Relaxed structures from a DFT study of Ni(acac)2 adsorbed on Ni/Si-terminated NiSi(111)

They can include metastable forms and reference structures, such as a clean host or a free molecule. Learned potentials proposed many of the starting structures, and made any amorphous part.

A slab (C10H14Ni57O4Si64, net moment 1.3 μB), relaxed in rev-vdW-DF2 with the first 68 atoms held:
149
Lattice="12.7812 0 0 -2.3901 12.0786 0 0 0 25" pbc="T T F"
Si 12.391 1.375 6
Si 5.402 4.395 6
Si 11.195 7.415 6
Si 4.207 10.434 6
Ni 7.761 0.351 6.214
Ni 0.773 3.371 6.214
Ni 6.566 6.391 6.214
Ni -0.422 9.41 6.214
Si 2.795 2.331 6.349
Si 8.588 5.351 6.349
Si 1.6 8.37 6.349
Si 7.393 11.39 6.349
Si 8.068 2.721 6.425
Si 1.08 5.741 6.425
Si 6.873 8.76 6.425
Si -0.115 11.78 6.425
Ni 10.09 1.681 6.56
Ni 3.102 4.701 6.56
Ni 8.895 7.721 6.56
Ni 1.907 10.74 6.56
Si 5.46 0.657 6.774
Si 11.253 3.677 6.774
Si 4.265 6.697 6.774
Si 10.058 9.716 6.774
Ni 4.741 2.824 7.511
Ni 10.534 5.844 7.511
Ni 3.546 8.863 7.511
Ni 9.339 11.883 7.511
Ni 1.213 1.257 7.78
Ni 7.007 4.277 7.78
Ni 0.018 7.296 7.78
Ni 5.811 10.316 7.78
Si 7.483 0.404 8.517
Si 0.494 3.424 8.517
Si 6.288 6.443 8.517
Si -0.701 9.463 8.517
Ni 8.646 2.4 8.731
Ni 1.658 5.42 8.731
Ni 7.451 8.439 8.731
Ni 0.463 11.459 8.731
Si 10.668 1.36 8.866
Si 3.16 1.75 8.942
Si 3.68 4.379 8.866
Si 8.953 4.77 8.942
Si 9.473 7.399 8.866
Si 1.965 7.789 8.942
Si 2.485 10.419 8.866
Si 7.758 10.809 8.942
Ni 5.182 0.71 9.077
Ni 10.975 3.73 9.077
Ni 3.987 6.749 9.077
Ni 9.78 9.769 9.077
Si 6.345 2.706 9.291
Si -0.643 5.725 9.291
Si 5.15 8.745 9.291
Si -1.838 11.765 9.291
Ni -0.167 1.853 10.028
Ni 5.627 4.873 10.028
Ni -1.362 7.892 10.028
Ni 4.432 10.912 10.028
Ni 9.087 0.286 10.296
Ni 2.099 3.305 10.296
Ni 7.892 6.325 10.296
Ni 0.903 9.345 10.296
Si 8.368 2.453 11.033
Si 1.38 5.472 11.033
Si 7.173 8.492 11.033
Si 0.185 11.512 11.033
Ni 3.718 1.454 11.241
Ni 9.51 4.439 11.229
Ni 8.327 10.487 11.22
Ni 2.529 7.489 11.27
Si 5.744 0.378 11.424
Si 11.525 3.369 11.419
Si 4.544 6.403 11.419
Si 10.337 9.422 11.406
Si 2.853 9.853 11.42
Si 11.02 0.763 11.51
Ni 6.04 2.733 11.525
Si 4.034 3.8 11.479
Si 9.82 6.807 11.483
Ni -0.943 5.745 11.568
Ni 4.862 8.781 11.573
Ni -2.121 11.793 11.591
Si 1.437 1.706 11.791
Si 7.22 4.751 11.799
Si 0.236 7.743 11.758
Si 6.039 10.792 11.796
Ni 0.698 3.898 12.545
Ni 6.483 6.944 12.549
Ni -0.524 9.949 12.573
Ni 7.642 0.898 12.654
Ni 8.73 8.374 12.835
Ni 1.768 11.416 12.766
Ni 9.924 2.325 12.872
Ni 2.95 5.352 12.854
Si 9.203 4.406 13.627
Ni 3.303 9.488 13.629
Si 8.004 10.433 13.607
Ni 4.575 3.464 13.694
Ni 10.31 6.504 13.713
Si 2.175 7.402 13.665
Ni 11.513 0.452 13.751
Si 6.624 2.549 13.791
Si -0.553 5.354 13.935
Ni -0.159 7.639 13.931
Si 5.247 8.405 13.945
Si 3.508 1.23 13.992
Ni 1.081 1.596 13.988
Si 11.893 2.82 14.002
Ni 6.861 4.765 14.007
Si 4.88 5.889 14.032
Si 10.669 8.867 13.988
Ni 5.63 10.68 13.983
Si -1.714 11.39 14.021
Si 2.37 3.455 14.109
Si 1.103 9.658 14.137
Si 3.61 11.796 14.157
Si 9.29 0.497 14.299
Si 8.111 6.629 14.253
O 3.813 0.742 15.646
O 0.738 10.119 15.762
C 5.15 0.233 15.944
Ni -0.458 11.858 15.998
H 5.839 2.274 16.276
H 8.498 9.695 16.611
C 1.792 10.06 16.678
C 2.715 11.038 16.721
C 5.888 1.29 16.76
O -1.778 10.72 16.827
H 6.946 1.011 16.892
O 1.275 1.393 16.852
H -0.506 3.475 16.893
H 1.797 7.938 16.919
C 9.89 11.157 17.297
C 0.111 1.494 17.379
H 3.532 10.905 17.434
C 11.987 0.43 17.544
C 1.743 8.849 17.541
C 8.857 10.098 17.574
H 5.418 1.381 17.754
C -0.286 2.883 17.801
H 11.009 0.662 17.964
H 0.782 8.81 18.08
H 9.316 9.261 18.12
H 7.998 10.486 18.134
H 0.556 3.374 18.307
H 2.567 8.838 18.265
H 11.609 2.89 18.447

A slab (C10H14Ni57O4Si64), relaxed in rev-vdW-DF2 with the first 68 atoms held:
149
Lattice="12.7812 0 0 -2.3901 12.0786 0 0 0 25" pbc="T T F"
Si 12.391 1.375 6
Si 5.402 4.395 6
Si 11.195 7.415 6
Si 4.207 10.434 6
Ni 7.761 0.351 6.214
Ni 0.773 3.371 6.214
Ni 6.566 6.391 6.214
Ni -0.422 9.41 6.214
Si 2.795 2.331 6.349
Si 8.588 5.351 6.349
Si 1.6 8.37 6.349
Si 7.393 11.39 6.349
Si 8.068 2.721 6.425
Si 1.08 5.741 6.425
Si 6.873 8.76 6.425
Si -0.115 11.78 6.425
Ni 10.09 1.681 6.56
Ni 3.102 4.701 6.56
Ni 8.895 7.721 6.56
Ni 1.907 10.74 6.56
Si 5.46 0.657 6.774
Si 11.253 3.677 6.774
Si 4.265 6.697 6.774
Si 10.058 9.716 6.774
Ni 4.741 2.824 7.511
Ni 10.534 5.844 7.511
Ni 3.546 8.863 7.511
Ni 9.339 11.883 7.511
Ni 1.213 1.257 7.78
Ni 7.007 4.277 7.78
Ni 0.018 7.296 7.78
Ni 5.811 10.316 7.78
Si 7.483 0.404 8.517
Si 0.494 3.424 8.517
Si 6.288 6.443 8.517
Si -0.701 9.463 8.517
Ni 8.646 2.4 8.731
Ni 1.658 5.42 8.731
Ni 7.451 8.439 8.731
Ni 0.463 11.459 8.731
Si 10.668 1.36 8.866
Si 3.16 1.75 8.942
Si 3.68 4.379 8.866
Si 8.953 4.77 8.942
Si 9.473 7.399 8.866
Si 1.965 7.789 8.942
Si 2.485 10.419 8.866
Si 7.758 10.809 8.942
Ni 5.182 0.71 9.077
Ni 10.975 3.73 9.077
Ni 3.987 6.749 9.077
Ni 9.78 9.769 9.077
Si 6.345 2.706 9.291
Si -0.643 5.725 9.291
Si 5.15 8.745 9.291
Si -1.838 11.765 9.291
Ni -0.167 1.853 10.028
Ni 5.627 4.873 10.028
Ni -1.362 7.892 10.028
Ni 4.432 10.912 10.028
Ni 9.087 0.286 10.296
Ni 2.099 3.305 10.296
Ni 7.892 6.325 10.296
Ni 0.903 9.345 10.296
Si 8.368 2.453 11.033
Si 1.38 5.472 11.033
Si 7.173 8.492 11.033
Si 0.185 11.512 11.033
Ni 3.728 1.418 11.231
Ni 9.53 4.466 11.247
Ni 2.535 7.467 11.211
Ni 8.324 10.477 11.227
Si 5.733 0.344 11.418
Si 11.537 3.388 11.411
Si 4.521 6.403 11.404
Si 10.348 9.429 11.418
Si 11.015 0.772 11.491
Si 4.031 3.784 11.459
Si 9.83 6.831 11.474
Si 2.851 9.804 11.507
Ni 6.053 2.719 11.569
Ni -0.938 5.772 11.581
Ni 4.88 8.766 11.578
Ni -2.131 11.799 11.572
Si 7.256 4.709 11.74
Si 1.438 1.721 11.793
Si 0.26 7.764 11.789
Si 6.034 10.796 11.771
Ni 7.674 0.891 12.529
Ni 0.693 3.905 12.531
Ni 6.422 6.918 12.594
Ni -0.49 9.943 12.554
Ni 9.95 2.349 12.853
Ni 2.944 5.31 12.863
Ni 8.717 8.391 12.85
Ni 1.764 11.347 12.86
Si 3.387 1.311 13.634
Si 2.25 7.381 13.601
Si 7.99 10.457 13.619
Ni 11.503 0.468 13.722
Ni 4.495 3.407 13.68
Si 9.2 4.392 13.659
Ni 10.257 6.505 13.719
Ni 3.436 9.457 13.741
Ni 6.867 4.522 13.901
Si -0.557 5.375 13.929
Si -1.743 11.396 13.94
Ni 1.039 1.596 13.988
Si 6.396 2.271 13.962
Si 11.901 2.851 14.029
Si 4.894 5.689 13.986
Ni -0.144 7.649 13.971
Si 5.636 8.583 14.016
Si 10.69 8.872 14.007
Ni 5.667 10.804 13.959
Si 3.685 11.877 14.04
Si 9.289 0.593 14.241
Si 2.286 3.499 14.229
Si 8.019 6.596 14.18
Si 1.17 9.524 14.232
O 7.349 7.057 15.743
C 4.91 6.602 15.803
C 6.017 7.664 15.77
H 3.94 7.113 15.882
H 2.964 4.857 16.591
H -0.914 7.193 16.695
C 4.992 5.522 16.782
Ni 7.832 5.478 16.76
O 9.493 6.238 16.93
H 6.769 9.367 16.866
H 9.385 1.387 16.962
C 5.984 8.601 16.964
H 5.011 9.112 17.015
O 6.061 4.95 17.116
C 10.553 5.621 17.327
O 8.283 3.818 17.396
C 3.719 5.011 17.383
C -1.031 6.5 17.542
C 9.489 3.419 17.598
C 10.619 4.246 17.578
H -0.114 5.91 17.665
H 11.585 3.81 17.825
C 9.617 1.95 17.885
H 3.891 4.071 17.92
H 6.149 8.044 17.903
H 3.312 5.77 18.073
H 10.628 1.682 18.214
H -1.191 7.106 18.449
H 8.877 1.648 18.64

A slab (C10H14Ni57O4Si64), relaxed in rev-vdW-DF2 with the first 68 atoms held:
149
Lattice="12.7812 0 0 -2.3901 12.0786 0 0 0 25" pbc="T T F"
Si 12.391 1.375 6
Si 5.402 4.395 6
Si 11.195 7.415 6
Si 4.207 10.434 6
Ni 7.761 0.351 6.214
Ni 0.773 3.371 6.214
Ni 6.566 6.391 6.214
Ni -0.422 9.41 6.214
Si 2.795 2.331 6.349
Si 8.588 5.351 6.349
Si 1.6 8.37 6.349
Si 7.393 11.39 6.349
Si 8.068 2.721 6.425
Si 1.08 5.741 6.425
Si 6.873 8.76 6.425
Si -0.115 11.78 6.425
Ni 10.09 1.681 6.56
Ni 3.102 4.701 6.56
Ni 8.895 7.721 6.56
Ni 1.907 10.74 6.56
Si 5.46 0.657 6.774
Si 11.253 3.677 6.774
Si 4.265 6.697 6.774
Si 10.058 9.716 6.774
Ni 4.741 2.824 7.511
Ni 10.534 5.844 7.511
Ni 3.546 8.863 7.511
Ni 9.339 11.883 7.511
Ni 1.213 1.257 7.78
Ni 7.007 4.277 7.78
Ni 0.018 7.296 7.78
Ni 5.811 10.316 7.78
Si 7.483 0.404 8.517
Si 0.494 3.424 8.517
Si 6.288 6.443 8.517
Si -0.701 9.463 8.517
Ni 8.646 2.4 8.731
Ni 1.658 5.42 8.731
Ni 7.451 8.439 8.731
Ni 0.463 11.459 8.731
Si 10.668 1.36 8.866
Si 3.16 1.75 8.942
Si 3.68 4.379 8.866
Si 8.953 4.77 8.942
Si 9.473 7.399 8.866
Si 1.965 7.789 8.942
Si 2.485 10.419 8.866
Si 7.758 10.809 8.942
Ni 5.182 0.71 9.077
Ni 10.975 3.73 9.077
Ni 3.987 6.749 9.077
Ni 9.78 9.769 9.077
Si 6.345 2.706 9.291
Si -0.643 5.725 9.291
Si 5.15 8.745 9.291
Si -1.838 11.765 9.291
Ni -0.167 1.853 10.028
Ni 5.627 4.873 10.028
Ni -1.362 7.892 10.028
Ni 4.432 10.912 10.028
Ni 9.087 0.286 10.296
Ni 2.099 3.305 10.296
Ni 7.892 6.325 10.296
Ni 0.903 9.345 10.296
Si 8.368 2.453 11.033
Si 1.38 5.472 11.033
Si 7.173 8.492 11.033
Si 0.185 11.512 11.033
Ni 9.525 4.451 11.226
Ni 2.533 7.458 11.218
Ni 8.327 10.484 11.241
Ni 3.731 1.449 11.253
Si 5.742 0.37 11.411
Si 11.026 0.769 11.429
Si 11.521 3.393 11.396
Si 4.559 6.412 11.414
Si 10.33 9.401 11.416
Si 4.031 3.814 11.483
Si 9.848 6.78 11.516
Si 2.827 9.835 11.498
Ni 6.046 2.754 11.59
Ni -0.913 5.735 11.571
Ni 4.855 8.781 11.574
Ni -2.126 11.776 11.559
Si 1.457 1.696 11.749
Si 7.249 4.74 11.786
Si 0.241 7.772 11.764
Si 6.035 10.78 11.793
Ni 7.68 0.883 12.533
Ni -0.504 9.952 12.522
Ni 6.504 6.922 12.554
Ni 0.619 3.902 12.662
Ni 9.922 2.271 12.835
Ni 2.931 5.388 12.845
Ni 8.755 8.315 12.86
Ni 1.763 11.424 12.86
Ni 11.483 0.338 13.623
Si 9.248 4.318 13.642
Si 2.21 7.467 13.598
Si 7.968 10.341 13.639
Si 3.389 1.401 13.658
Ni 4.483 3.496 13.73
Ni 3.316 9.546 13.73
Ni 10.461 6.394 13.758
Ni 1.057 1.537 13.912
Si 6.438 2.354 13.946
Ni -0.115 7.803 13.946
Si 5.23 8.375 13.946
Si -1.749 11.35 13.942
Si 11.823 2.612 13.971
Ni 6.856 4.624 13.974
Si -0.093 5.586 14.024
Si 4.91 5.856 14.006
Si 10.679 8.859 14.015
Ni 5.635 10.651 13.988
Si 3.72 11.919 14.031
Si 9.282 0.472 14.23
Si 2.262 3.626 14.243
Si 8.182 6.489 14.195
Si 1.101 9.678 14.264
O 11.605 2.989 15.707
O 0.352 5.08 15.661
C 1.482 4.202 15.989
Ni 11.323 4.793 16.338
H 2.784 5.899 16.335
C -0.21 2.4 16.547
H 11.737 0.436 16.581
C 1.017 2.949 16.648
H 6.911 4.34 16.717
O 9.653 4.284 16.9
C 2.441 4.998 16.865
H 10.571 9.09 16.936
O 11.302 6.485 17.034
H 3.324 4.389 17.114
C 12.059 1.218 17.291
H 1.742 2.452 17.298
C 8.779 5.083 17.405
C 10.253 7.061 17.502
C 7.443 4.459 17.68
C 9.005 6.442 17.662
H 1.94 5.304 17.797
H 11.174 1.504 17.883
C 10.445 8.507 17.866
H 0.047 0.807 17.958
H 7.575 3.454 18.104
H 8.186 7.031 18.074
H 6.831 5.078 18.347
H -1.411 8.628 18.446
H 9.591 8.906 18.426

A slab (C10H14Ni57O4Si64), relaxed in rev-vdW-DF2 with the first 68 atoms held:
149
Lattice="12.7812 0 0 -2.3901 12.0786 0 0 0 25" pbc="T T F"
Si 12.391 1.375 6
Si 5.402 4.395 6
Si 11.195 7.415 6
Si 4.207 10.434 6
Ni 7.761 0.351 6.214
Ni 0.773 3.371 6.214
Ni 6.566 6.391 6.214
Ni -0.422 9.41 6.214
Si 2.795 2.331 6.349
Si 8.588 5.351 6.349
Si 1.6 8.37 6.349
Si 7.393 11.39 6.349
Si 8.068 2.721 6.425
Si 1.08 5.741 6.425
Si 6.873 8.76 6.425
Si -0.115 11.78 6.425
Ni 10.09 1.681 6.56
Ni 3.102 4.701 6.56
Ni 8.895 7.721 6.56
Ni 1.907 10.74 6.56
Si 5.46 0.657 6.774
Si 11.253 3.677 6.774
Si 4.265 6.697 6.774
Si 10.058 9.716 6.774
Ni 4.741 2.824 7.511
Ni 10.534 5.844 7.511
Ni 3.546 8.863 7.511
Ni 9.339 11.883 7.511
Ni 1.213 1.257 7.78
Ni 7.007 4.277 7.78
Ni 0.018 7.296 7.78
Ni 5.811 10.316 7.78
Si 7.483 0.404 8.517
Si 0.494 3.424 8.517
Si 6.288 6.443 8.517
Si -0.701 9.463 8.517
Ni 8.646 2.4 8.731
Ni 1.658 5.42 8.731
Ni 7.451 8.439 8.731
Ni 0.463 11.459 8.731
Si 10.668 1.36 8.866
Si 3.16 1.75 8.942
Si 3.68 4.379 8.866
Si 8.953 4.77 8.942
Si 9.473 7.399 8.866
Si 1.965 7.789 8.942
Si 2.485 10.419 8.866
Si 7.758 10.809 8.942
Ni 5.182 0.71 9.077
Ni 10.975 3.73 9.077
Ni 3.987 6.749 9.077
Ni 9.78 9.769 9.077
Si 6.345 2.706 9.291
Si -0.643 5.725 9.291
Si 5.15 8.745 9.291
Si -1.838 11.765 9.291
Ni -0.167 1.853 10.028
Ni 5.627 4.873 10.028
Ni -1.362 7.892 10.028
Ni 4.432 10.912 10.028
Ni 9.087 0.286 10.296
Ni 2.099 3.305 10.296
Ni 7.892 6.325 10.296
Ni 0.903 9.345 10.296
Si 8.368 2.453 11.033
Si 1.38 5.472 11.033
Si 7.173 8.492 11.033
Si 0.185 11.512 11.033
Ni 2.543 7.461 11.207
Ni 8.329 10.473 11.225
Ni 3.725 1.448 11.253
Ni 9.523 4.46 11.291
Si 5.728 0.362 11.415
Si 11.027 0.767 11.43
Si 11.529 3.4 11.411
Si 4.572 6.416 11.422
Si 10.339 9.412 11.413
Si 4.032 3.808 11.476
Si 9.857 6.797 11.487
Si 2.827 9.833 11.505
Ni 6.053 2.752 11.593
Ni -0.897 5.752 11.588
Ni 4.862 8.781 11.578
Ni -2.13 11.784 11.556
Si 7.215 4.746 11.737
Si 1.447 1.709 11.762
Si 0.255 7.772 11.762
Si 6.04 10.777 11.793
Ni 7.673 0.871 12.518
Ni -0.507 9.966 12.541
Ni 0.636 3.918 12.636
Ni 6.502 6.934 12.612
Ni 9.915 2.273 12.813
Ni 2.941 5.38 12.819
Ni 8.764 8.331 12.869
Ni 1.75 11.422 12.876
Ni 11.482 0.397 13.631
Si 9.15 4.321 13.646
Si 2.235 7.444 13.593
Si 7.993 10.382 13.612
Si 3.358 1.407 13.658
Ni 4.485 3.482 13.714
Ni 10.384 6.453 13.724
Ni 3.322 9.544 13.733
Ni 1.022 1.607 13.919
Si 6.418 2.324 13.949
Ni 6.818 4.589 13.9
Ni -0.119 7.725 13.922
Si -1.746 11.403 13.938
Si 4.887 5.842 13.993
Si 5.242 8.395 13.958
Si 10.7 8.853 14.001
Ni 5.649 10.669 13.992
Si 3.721 11.912 14.026
Si 11.765 2.729 14.1
Si 9.28 0.495 14.219
Si 2.265 3.647 14.242
Si -0.287 5.435 14.152
Si 1.102 9.61 14.247
Si 8.145 6.535 14.255
Ni 10.665 4.544 15.26
O 0.437 5.125 15.673
O 11.553 2.765 15.858
C 1.511 4.224 15.982
C 7.971 6.652 16.236
H 2.89 5.87 16.304
H 7.503 9.328 16.349
H 6.924 6.943 16.424
C -0.175 2.387 16.68
C 1.035 2.988 16.689
O 9.329 4.711 16.723
C 2.518 4.985 16.842
C 8.239 5.305 16.823
C 8.916 7.727 16.765
H 11.958 0.364 16.872
O 10.108 7.532 16.922
H 6.227 4.606 16.972
H 3.377 4.343 17.094
C 8.259 9.047 17.1
H 9.022 9.83 17.19
H 1.778 2.533 17.35
C 12.238 1.212 17.523
C 7.127 4.671 17.608
H 2.032 5.319 17.773
H 7.417 3.669 17.944
H 11.355 1.453 18.136
H 7.732 8.946 18.064
H 0.282 0.908 18.179
H 6.866 5.302 18.473
